Relaxed point defects in Mg2SiO4 (Imma)

Each is one defect in a periodic cell, named by the atoms that it adds and removes. Nearby atoms may have rearranged, and its site needn't be the most stable one. Unless it was free, the lattice is the bulk crystal's, which may come from another functional.

N in place of one O atom (Mg32NO63Si16, charge +1, atomic moments summing to 1.4 μB), relaxed in HSE06:
112
Lattice="-5.7004 0 -8.248 -5.7004 0 8.248 0 11.4393 0" pbc="T T T"
Mg -5.699 8.578 -8.009
O -5.699 2.872 -6.484
O -5.699 5.79 -6.142
N -5.699 11.203 -6.126
O -5.699 8.489 -5.878
Si -5.699 7.002 -5.055
Si -5.699 9.853 -4.941
O -7.063 7.095 -4.165
O -4.336 7.095 -4.165
O -7.044 1.366 -4.128
O -4.355 1.367 -4.128
O -7.062 4.305 -4.066
O -4.337 4.305 -4.065
Mg -8.556 5.707 -4.111
Mg -2.842 5.707 -4.112
O -7.08 9.981 -4.137
O -4.318 9.981 -4.137
Mg -8.554 2.866 -3.895
Mg -2.845 2.866 -3.895
Si -5.699 1.347 -3.192
Si -5.699 4.335 -3.163
O -5.699 2.828 -2.363
O -8.558 8.574 -2.322
O -2.84 8.575 -2.321
O -5.699 0.1 -2.124
O -5.699 5.592 -2.107
Mg -9.978 7.171 -2.054
Mg -1.42 7.171 -2.054
O -8.553 0.113 -2.024
O -2.845 0.113 -2.024
O -8.55 5.613 -2.017
O -2.848 5.613 -2.017
Mg -7.127 7.171 -2.049
Mg -4.271 7.172 -2.049
Mg -7.142 9.97 -2.018
Mg -4.257 9.971 -2.018
O -8.539 2.865 -1.801
O -2.859 2.865 -1.802
O -5.699 8.584 -1.772
Si -8.54 1.38 -0.98
Si -2.859 1.38 -0.98
Si -8.544 4.355 -0.968
Si -2.854 4.355 -0.968
Mg -5.699 2.868 -0.25
O -9.914 1.424 -0.089
O -7.19 1.402 -0.061
O -4.208 1.402 -0.061
O -1.484 1.424 -0.089
O -9.908 4.323 -0.068
O -7.184 4.321 -0.067
O -4.214 4.321 -0.067
O -1.491 4.324 -0.068
Mg -5.699 0.008 0
Mg -5.699 5.723 -0.002
O -9.919 7.131 0.071
O -7.189 7.131 0.069
O -4.209 7.131 0.069
O -1.48 7.131 0.071
O -7.208 10.05 0.083
O -4.19 10.05 0.082
O -9.96 10.074 0.103
O -1.438 10.074 0.103
Mg -5.699 8.578 0.256
Si -8.552 7.097 0.967
Si -2.846 7.097 0.967
Si -8.573 10.079 0.978
Si -2.826 10.08 0.978
O -5.699 2.87 1.779
O -8.566 8.592 1.794
O -2.832 8.593 1.793
Mg -9.922 1.567 1.995
Mg -1.477 1.567 1.994
O -8.552 5.846 2.025
O -2.847 5.845 2.025
O -8.616 11.347 2.027
O -2.783 11.348 2.027
Mg -7.116 1.484 2.06
Mg -4.283 1.484 2.06
Mg -9.968 4.289 2.055
Mg -7.116 4.281 2.057
Mg -4.283 4.281 2.057
Mg -1.431 4.289 2.055
O -5.699 5.837 2.103
O -5.699 11.334 2.101
O -8.536 2.895 2.325
O -2.863 2.895 2.326
O -5.699 8.579 2.341
Si -5.699 7.086 3.163
Si -5.699 10.072 3.153
Mg -8.519 8.55 3.896
Mg -2.88 8.55 3.896
O -7.067 10.039 4.047
O -4.331 10.039 4.047
O -7.058 7.118 4.069
O -4.341 7.118 4.069
Mg -8.55 11.438 4.12
Mg -2.849 11.438 4.121
O -7.068 1.406 4.165
O -4.33 1.406 4.166
O -7.061 4.319 4.182
O -4.338 4.319 4.181
Si -5.699 1.383 5.053
Si -5.699 4.356 5.08
O -5.699 2.858 5.894
O -5.699 0.106 6.089
O -5.699 5.606 6.144
Mg -7.121 9.968 6.158
Mg -4.277 9.967 6.158
O -5.699 8.587 6.463
Mg -5.699 2.899 7.978
Mg -5.699 0.068 8.088
Mg -5.699 5.723 8.243

N in place of one O atom (Mg32NO63Si16, atomic moments summing to 0.7 μB), loosely relaxed in HSE06:
112
Lattice="-5.7004 0 -8.248 -5.7004 0 8.248 0 11.4393 0" pbc="T T T"
Mg -5.7 8.585 -8.003
O -5.699 2.898 -6.472
N -5.7 11.286 -6.17
O -5.699 5.808 -6.139
O -5.7 8.52 -5.893
Si -5.699 7.049 -5.071
Si -5.7 9.992 -5.045
O -7.063 7.099 -4.172
O -4.336 7.099 -4.173
O -7.074 10 -4.167
O -4.325 10.001 -4.168
O -7.065 1.404 -4.063
O -4.334 1.404 -4.065
O -7.062 4.31 -4.059
O -4.337 4.311 -4.059
Mg -8.552 5.711 -4.117
Mg -2.846 5.712 -4.117
Mg -8.538 11.434 -4.129
Mg -2.861 11.434 -4.129
Mg -8.549 2.857 -3.886
Mg -2.85 2.857 -3.886
Si -5.699 1.362 -3.168
Si -5.699 4.342 -3.158
O -5.699 2.851 -2.337
O -8.552 8.569 -2.333
O -2.846 8.57 -2.333
O -5.699 0.103 -2.114
O -5.699 5.598 -2.102
Mg -9.975 7.175 -2.058
Mg -7.126 7.172 -2.06
Mg -4.273 7.173 -2.06
Mg -1.423 7.175 -2.058
Mg -7.13 9.971 -2.053
Mg -4.268 9.97 -2.052
O -8.547 0.111 -2.024
O -2.852 0.111 -2.024
O -8.549 5.607 -2.018
O -2.849 5.607 -2.018
O -8.544 2.861 -1.792
O -2.855 2.861 -1.792
O -5.699 8.574 -1.782
Si -8.548 1.37 -0.971
Si -2.851 1.369 -0.972
Si -8.547 4.35 -0.966
Si -2.852 4.35 -0.966
Mg -5.699 2.859 -0.242
O -9.914 1.414 -0.079
O -7.189 1.401 -0.064
O -4.21 1.401 -0.063
O -1.485 1.414 -0.079
O -9.909 4.319 -0.067
O -7.186 4.316 -0.062
O -4.212 4.316 -0.062
O -1.49 4.319 -0.067
Mg -5.7 0.002 -0.003
Mg -5.699 5.719 -0.001
O -9.902 10.026 0.031
O -1.497 10.026 0.032
O -9.915 7.118 0.063
O -7.189 7.122 0.064
O -4.21 7.122 0.064
O -1.484 7.119 0.064
O -7.186 10.039 0.07
O -4.213 10.039 0.069
Mg -5.7 8.578 0.244
Si -8.552 7.089 0.963
Si -2.847 7.089 0.962
Si -8.56 10.068 0.955
Si -2.84 10.068 0.955
O -5.699 2.859 1.787
O -8.558 8.581 1.783
O -2.841 8.581 1.783
Mg -9.981 1.516 2.048
Mg -1.416 1.515 2.049
O -8.549 5.835 2.02
O -2.85 5.835 2.02
O -8.6 11.329 2.011
O -2.798 11.328 2.012
Mg -7.129 1.462 2.057
Mg -4.269 1.462 2.057
Mg -9.971 4.278 2.06
Mg -7.122 4.264 2.059
Mg -4.277 4.264 2.06
Mg -1.427 4.277 2.059
O -5.699 5.83 2.105
O -5.699 11.329 2.103
O -8.546 2.872 2.332
O -2.852 2.872 2.332
O -5.699 8.575 2.337
Si -5.7 7.085 3.16
Si -5.699 10.069 3.154
Mg -8.545 8.566 3.886
Mg -2.854 8.565 3.886
O -7.061 7.117 4.061
O -4.338 7.117 4.061
O -7.064 10.035 4.052
O -4.335 10.035 4.052
O -7.064 1.399 4.175
O -4.335 1.399 4.175
O -7.061 4.314 4.183
O -4.337 4.314 4.183
Si -5.7 1.364 5.073
Si -5.699 4.347 5.084
O -5.699 2.853 5.899
O -5.699 0.103 6.121
O -5.699 5.602 6.139
Mg -7.124 9.971 6.174
Mg -4.274 9.971 6.175
O -5.699 8.572 6.452
Mg -5.699 2.868 7.995
Mg -5.699 0.003 8.208
Mg -5.7 5.718 8.247

N in place of one O atom (Mg32NO63Si16, charge -1), relaxed in HSE06:
112
Lattice="-5.7004 0 -8.248 -5.7004 0 8.248 0 11.4393 0" pbc="T T T"
Mg -5.699 5.723 -8.236
Mg -5.699 11.436 -8.197
Mg -5.699 8.61 -7.98
O -5.699 2.907 -6.471
Mg -7.085 1.429 -6.189
Mg -4.313 1.43 -6.188
Mg -7.121 4.258 -6.186
Mg -4.277 4.258 -6.186
N -5.699 11.37 -6.175
O -5.699 5.827 -6.134
O -5.699 8.551 -5.898
Si -5.699 7.091 -5.082
Si -5.699 10.123 -5.119
O -7.062 7.104 -4.175
O -4.336 7.103 -4.175
O -7.062 10.005 -4.157
O -4.336 10.006 -4.157
O -7.063 4.318 -4.059
O -4.336 4.318 -4.059
Mg -8.549 5.72 -4.122
Mg -2.85 5.72 -4.122
Mg -8.521 11.428 -4.142
Mg -2.877 11.428 -4.142
O -7.08 1.427 -4.025
O -4.318 1.428 -4.025
Mg -8.546 2.853 -3.89
Mg -2.852 2.853 -3.89
Si -5.699 1.367 -3.163
Si -5.699 4.346 -3.159
O -5.699 2.865 -2.331
O -8.552 8.567 -2.332
O -2.845 8.567 -2.332
O -5.699 0.111 -2.106
O -5.699 5.602 -2.101
Mg -9.975 7.185 -2.056
Mg -7.125 7.177 -2.065
Mg -4.273 7.177 -2.065
Mg -1.423 7.185 -2.055
Mg -9.972 9.984 -2.061
Mg -7.12 9.973 -2.078
Mg -4.278 9.972 -2.078
Mg -1.426 9.984 -2.061
O -8.542 0.113 -2.028
O -2.856 0.113 -2.028
O -8.548 5.611 -2.019
O -2.85 5.611 -2.019
O -8.538 2.87 -1.797
O -2.86 2.87 -1.797
O -5.699 8.563 -1.783
Si -8.544 1.372 -0.979
Si -2.854 1.372 -0.979
Si -8.548 4.351 -0.968
Si -2.851 4.351 -0.969
Mg -5.699 2.857 -0.244
O -9.902 1.424 -0.093
O -7.181 1.406 -0.075
O -4.217 1.407 -0.075
O -1.496 1.425 -0.093
O -9.908 4.325 -0.07
O -7.187 4.319 -0.062
O -4.211 4.318 -0.062
O -1.491 4.325 -0.07
Mg -5.699 5.719 0.001
O -9.875 10.021 0.017
O -1.523 10.02 0.018
Mg -5.699 11.435 -0.007
O -9.912 7.12 0.064
O -7.188 7.116 0.064
O -4.211 7.116 0.064
O -1.486 7.12 0.065
O -7.176 10.03 0.054
O -4.223 10.03 0.054
Mg -5.699 8.581 0.237
Si -8.551 7.091 0.965
Si -2.847 7.091 0.965
Si -8.545 10.074 0.954
Si -2.854 10.074 0.954
O -5.699 2.857 1.787
O -8.546 8.579 1.782
O -2.853 8.579 1.782
O -8.548 5.831 2.018
O -2.851 5.831 2.017
O -8.498 11.323 2.009
O -2.9 11.323 2.008
Mg -7.133 1.453 2.057
Mg -4.266 1.452 2.057
Mg -7.128 4.253 2.059
Mg -4.271 4.254 2.059
O -5.699 5.829 2.108
O -5.699 11.327 2.107
O -8.554 2.857 2.332
O -2.845 2.857 2.331
O -5.699 8.578 2.337
Si -5.699 7.09 3.16
Si -5.699 10.072 3.162
Mg -8.571 8.585 3.886
Mg -2.828 8.584 3.886
O -7.062 7.121 4.06
O -4.337 7.121 4.06
O -7.06 10.033 4.064
O -4.338 10.033 4.064
O -7.061 1.4 4.185
O -4.337 1.4 4.185
O -7.061 4.317 4.183
O -4.337 4.317 4.183
Si -5.699 1.362 5.087
Si -5.699 4.35 5.086
O -5.699 2.861 5.903
O -5.699 0.109 6.14
O -5.699 5.608 6.138
O -5.699 8.576 6.463
Mg -5.699 2.853 8.011
